Relaxed structures: Pm-3m TbMg(100) on Pnma GeSe(100)

5 cells of TbMg(100) on 4 of GeSe(100), with [010] along [010]; the film is strained by −0.1% and −3.5% in the plane and +2.4% along its normal. The learned potential PET-MAD placed the film on the substrate, for up to three pairs of terminations. DFT then relaxed up to 6 Å on each side of the interface, with the rest of the substrate held and the rest of the film rigid, and the same atoms of each slab alone.

The interface (40 Ge, 20 Mg, 40 Se and 20 Tb atoms), relaxed in r2SCAN+rVV10:
120
Lattice="3.7854 0 0 0 18.2844 0 0 0 53.76" pbc="T T F"
Ge 2.833 2.819 6.545
Ge 2.833 7.391 6.545
Ge 2.833 11.962 6.545
Ge 2.833 16.533 6.545
Se 0.943 4.536 6.756
Se 0.943 9.107 6.756
Se 0.943 13.678 6.756
Se 0.943 18.25 6.756
Se 2.837 2.262 9.017
Se 2.837 6.833 9.017
Se 2.837 11.404 9.017
Se 2.837 15.975 9.017
Ge 0.944 0.552 9.233
Ge 0.944 5.123 9.233
Ge 0.944 9.694 9.233
Ge 0.944 14.265 9.233
Ge 2.839 4.04 12.061
Ge 2.839 8.611 12.061
Ge 2.839 13.182 12.061
Ge 2.839 17.753 12.061
Se 0.946 2.337 12.329
Se 0.946 6.908 12.329
Se 0.946 11.479 12.329
Se 0.946 16.05 12.329
Se 2.839 0.052 14.557
Se 2.839 4.623 14.557
Se 2.839 9.194 14.557
Se 2.839 13.765 14.557
Ge 0.946 1.754 14.825
Ge 0.946 6.325 14.825
Ge 0.946 10.896 14.825
Ge 0.946 15.467 14.825
Ge 2.839 2.817 17.513
Ge 2.839 7.388 17.513
Ge 2.839 11.959 17.513
Ge 2.839 16.53 17.513
Se 0.946 4.519 17.781
Se 0.946 9.091 17.781
Se 0.946 13.662 17.781
Se 0.946 18.233 17.781
Se 2.839 2.234 20.009
Se 2.839 6.805 20.009
Se 2.839 11.376 20.009
Se 2.839 15.947 20.009
Ge 0.946 0.531 20.277
Ge 0.946 5.103 20.277
Ge 0.946 9.674 20.277
Ge 0.946 14.245 20.277
Ge 2.839 4.04 22.965
Ge 2.839 8.611 22.965
Ge 2.839 13.182 22.965
Ge 2.839 17.753 22.965
Se 0.946 2.337 23.233
Se 0.946 6.908 23.233
Se 0.946 11.479 23.233
Se 0.946 16.05 23.233
Se 2.839 0.052 25.461
Se 2.839 4.623 25.461
Se 2.839 9.194 25.461
Se 2.839 13.765 25.461
Ge 0.946 1.754 25.729
Ge 0.946 6.325 25.729
Ge 0.946 10.896 25.729
Ge 0.946 15.467 25.729
Ge 2.85 3.425 27.988
Ge 2.849 16.861 28.066
Ge 2.868 7.471 28.294
Ge 2.867 11.86 28.517
Se 0.972 9.196 28.606
Se 0.973 13.578 28.62
Se 0.955 0.031 28.73
Se 0.957 4.877 28.753
Se 2.87 15.726 30.928
Se 2.862 7.276 31.055
Ge 0.969 8.989 31.102
Se 2.864 11.438 31.057
Ge 0.979 14.086 31.051
Se 0.984 2.318 31.211
Ge 0.982 0.239 32.58
Ge 0.983 4.356 32.616
Tb 2.86 9.644 33.247
Tb 2.876 13.271 33.196
Tb 2.876 2.294 33.364
Tb 2.877 6.097 33.628
Tb 2.874 16.767 33.578
Mg 0.979 11.466 35.412
Mg 0.983 0.531 35.474
Mg 0.983 4.045 35.487
Mg 0.98 7.971 35.502
Mg 0.982 14.907 35.481
Tb 2.875 2.291 37.528
Tb 2.874 5.985 37.458
Tb 2.873 9.661 37.521
Tb 2.874 13.234 37.541
Tb 2.874 16.891 37.454
Mg 0.982 0.47 39.446
Mg 0.982 4.127 39.446
Mg 0.982 7.784 39.446
Mg 0.982 11.441 39.446
Mg 0.982 15.098 39.446
Tb 2.874 2.298 41.386
Tb 2.874 5.955 41.386
Tb 2.874 9.612 41.386
Tb 2.874 13.269 41.386
Tb 2.874 16.926 41.386
Mg 0.984 0.47 43.314
Mg 0.984 4.127 43.314
Mg 0.984 7.783 43.314
Mg 0.984 11.44 43.314
Mg 0.984 15.097 43.314
Tb 2.873 2.298 45.272
Tb 2.873 5.955 45.272
Tb 2.873 9.612 45.272
Tb 2.873 13.269 45.272
Tb 2.873 16.926 45.272
Mg 0.982 0.47 47.273
Mg 0.982 4.127 47.273
Mg 0.982 7.784 47.273
Mg 0.982 11.441 47.273
Mg 0.982 15.098 47.273

The strained slab of Pm-3m TbMg(100) alone (20 Mg and 20 Tb atoms), relaxed in r2SCAN+rVV10:
40
Lattice="3.7854 0 0 0 18.2844 0 0 0 26.88" pbc="T T F"
Tb 2.88 2.291 6.682
Tb 2.88 5.947 6.682
Tb 2.88 9.604 6.682
Tb 2.88 13.261 6.682
Tb 2.88 16.918 6.682
Mg 0.988 0.462 8.536
Mg 0.988 4.118 8.536
Mg 0.988 7.775 8.536
Mg 0.988 11.432 8.536
Mg 0.988 15.089 8.536
Tb 2.881 2.29 10.459
Tb 2.881 5.947 10.459
Tb 2.881 9.604 10.459
Tb 2.881 13.26 10.459
Tb 2.881 16.917 10.459
Mg 0.988 0.461 12.416
Mg 0.988 4.117 12.416
Mg 0.988 7.774 12.416
Mg 0.988 11.431 12.416
Mg 0.988 15.088 12.416
Tb 2.881 2.289 14.355
Tb 2.881 5.946 14.355
Tb 2.881 9.603 14.355
Tb 2.881 13.26 14.355
Tb 2.881 16.916 14.355
Mg 0.99 0.46 16.284
Mg 0.99 4.117 16.284
Mg 0.99 7.774 16.284
Mg 0.99 11.431 16.284
Mg 0.99 15.088 16.284
Tb 2.88 2.289 18.242
Tb 2.88 5.946 18.242
Tb 2.88 9.602 18.242
Tb 2.88 13.259 18.242
Tb 2.88 16.916 18.242
Mg 0.988 0.461 20.243
Mg 0.988 4.118 20.243
Mg 0.988 7.775 20.243
Mg 0.988 11.431 20.243
Mg 0.988 15.088 20.243
